Relaxed structures from a DFT study of gaseous RuMe3; name: trimethylruthenium

They can include metastable forms and fragments. An ion may have rearranged or come apart. Learned potentials proposed many of the starting structures.

The neutral form of RuMe3 (3 C, 9 H and 1 Ru atoms, doublet), relaxed in ωB97X-D3(BJ):
13
pbc="F F F"
Ru 0.085 0.694 0.26
C 0.199 -0.641 1.735
H 0.073 -1.672 1.36
H 1.185 -0.561 2.233
H -0.589 -0.436 2.486
C 1.498 0.253 -1.075
H 2.496 0.339 -0.602
H 1.448 0.968 -1.919
H 1.378 -0.772 -1.468
C -1.686 0.48 -0.627
H -2.494 0.696 0.1
H -1.77 1.198 -1.466
H -1.824 -0.544 -1.018

The cation of RuMe3 (3 C, 9 H and 1 Ru atoms, charge +1, triplet), relaxed in ωB97X-D3(BJ):
13
pbc="F F F"
Ru 0.097 0.883 0.215
C 0.178 -0.515 1.633
H 0.038 -1.539 1.259
H 1.174 -0.396 2.098
H -0.6 -0.25 2.373
C 1.466 0.184 -1.026
H 2.386 -0.063 -0.47
H 1.635 1.025 -1.727
H 1.086 -0.699 -1.564
C -1.64 0.386 -0.584
H -2.401 0.277 0.207
H -1.868 1.249 -1.242
H -1.55 -0.54 -1.172

The anion of RuMe3 (3 C, 9 H and 1 Ru atoms, charge -1, singlet), relaxed in ωB97X-D3(BJ):
13
pbc="F F F"
Ru 0.093 0.731 0.278
C 0.202 -0.653 1.741
H 0.082 -1.703 1.401
H 1.184 -0.586 2.267
H -0.582 -0.464 2.514
C 1.504 0.253 -1.083
H 2.522 0.343 -0.635
H 1.474 0.968 -1.94
H 1.419 -0.77 -1.505
C -1.695 0.488 -0.625
H -2.523 0.707 0.09
H -1.806 1.212 -1.467
H -1.875 -0.527 -1.037
